Relaxed crystal structures

InMo2N3 (R-3m), relaxed in r2SCAN:
{"group": "R-3m", "cell": {"a": 2.902, "c": 28.892}, "sites": [["In", "3a", 0, 0, 0], ["Mo", "6c", 0, 0, 0.1183], ["N", "3b", 0, 0, 0.5], ["N", "6c", 0, 0, 0.4099]]}

InMo2N3 (P-6m2), relaxed in r2SCAN:
{"group": "P-6m2", "cell": {"a": 2.896, "c": 9.763}, "sites": [["In", "1a", 0, 0, 0], ["Mo", "2h", "1/3", "2/3", 0.3555], ["N", "1b", 0, 0, 0.5], ["N", "2g", 0, 0, 0.2327]]}

InMo2N3 (P-3m1), relaxed in r2SCAN:
{"group": "P-3m1", "cell": {"a": 2.898, "c": 9.72}, "sites": [["In", "1a", 0, 0, 0], ["Mo", "2d", "1/3", "2/3", 0.3565], ["N", "1b", 0, 0, 0.5], ["N", "2c", 0, 0, 0.2331]]}

InMo2N3 (P63/mmc), relaxed in r2SCAN:
{"group": "P6_3/mmc", "cell": {"a": 2.906, "c": 38.834}, "sites": [["Mo", "2a", 0, 0, 0], ["N", "4f", "1/3", "2/3", 0.037], ["Mo", "4e", 0, 0, 0.0724], ["N", "4f", "1/3", "2/3", 0.1033], ["In", "4f", "1/3", "2/3", 0.1621], ["N", "4f", "1/3", "2/3", 0.2192], ["Mo", "2b", 0, 0, 0.25]]}

InMo2N3 (Cmcm), relaxed in r2SCAN:
{"group": "Cmcm", "cell": {"a": 8.684, "b": 5.129, "c": 12.317}, "sites": [["In", "8e", 0.337, 0, 0], ["Mo", "4a", 0, 0, 0], ["Mo", "4c", 0, 0.14, 0.25], ["Mo", "8g", 0.1681, 0.639, 0.25], ["N", "8f", 0, 0.472, 0.1526], ["N", "16h", 0.1602, 0.0338, 0.6464]]}

InMo2N3 (P63/mmc), relaxed in r2SCAN:
{"group": "P6_3/mmc", "cell": {"a": 2.896, "c": 19.527}, "sites": [["In", "2a", 0, 0, 0], ["Mo", "4f", "1/3", "2/3", 0.1777], ["N", "2b", 0, 0, 0.25], ["N", "4e", 0, 0, 0.1163]]}

InMo2N3 (R3m), relaxed in r2SCAN:
{"group": "R3m", "cell": {"a": 2.917, "c": 29.161}, "sites": [["In", "3a", 0, 0, 0], ["N", "3a", 0, 0, 0.0767], ["Mo", "3a", 0, 0, 0.4514], ["N", "3a", 0, 0, 0.1635], ["Mo", "3a", 0, 0, 0.5484], ["N", "3a", 0, 0, 0.9211]]}

InMo2N3 (P-6m2), relaxed in r2SCAN:
{"group": "P-6m2", "cell": {"a": 2.914, "c": 19.407}, "sites": [["Mo", "1c", "1/3", "2/3", 0], ["N", "2g", 0, 0, 0.0703], ["Mo", "2h", "1/3", "2/3", 0.1444], ["N", "2g", 0, 0, 0.2056], ["In", "2g", 0, 0, 0.3247], ["N", "2g", 0, 0, 0.4384], ["Mo", "1d", "1/3", "2/3", 0.5]]}

InNb2N3 (P-6m2), no spin, relaxed in r2SCAN:
{"group": "P-6m2", "cell": {"a": 3.037, "c": 9.655}, "sites": [["In", "1a", 0, 0, 0], ["Nb", "2h", "1/3", "2/3", 0.3512], ["N", "1b", 0, 0, 0.5], ["N", "2g", 0, 0, 0.2345]]}

InNb2N3 (P-6m2), no spin, relaxed in r2SCAN:
{"group": "P-6m2", "cell": {"a": 3.028, "c": 19.418}, "sites": [["Nb", "1c", "1/3", "2/3", 0], ["N", "2g", 0, 0, 0.0707], ["Nb", "2h", "1/3", "2/3", 0.1485], ["N", "2g", 0, 0, 0.2063], ["In", "2g", 0, 0, 0.3245], ["N", "2g", 0, 0, 0.4388], ["Nb", "1d", "1/3", "2/3", 0.5]]}

InMo2N3 (P-6m2), relaxed in r2SCAN+rVV10:
{"group": "P-6m2", "cell": {"a": 2.889, "c": 9.738}, "sites": [["In", "1a", 0, 0, 0], ["Mo", "2h", "1/3", "2/3", 0.3552], ["N", "1b", 0, 0, 0.5], ["N", "2g", 0, 0, 0.232]]}

InMo2N3 (P21), relaxed in r2SCAN+rVV10:
{"group": "P2_1", "cell": {"a": 5.726, "b": 4.951, "c": 10.639, "beta": 95.01}, "sites": [["In", "2a", 0.0541, 0, 0.0904], ["In", "2a", 0.4474, 0.0836, 0.9084], ["Mo", "2a", 0.104, 0.955, 0.3694], ["Mo", "2a", 0.1456, 0.9551, 0.6336], ["Mo", "2a", 0.3528, 0.4554, 0.3677], ["Mo", "2a", 0.3973, 0.4589, 0.6356], ["N", "2a", 0.0858, 0.2865, 0.2532], ["N", "2a", 0.1263, 0.2886, 0.501], ["N", "2a", 0.1672, 0.2904, 0.7525], ["N", "2a", 0.3348, 0.7892, 0.2482], ["N", "2a", 0.376, 0.7903, 0.5], ["N", "2a", 0.4154, 0.7936, 0.7484]]}
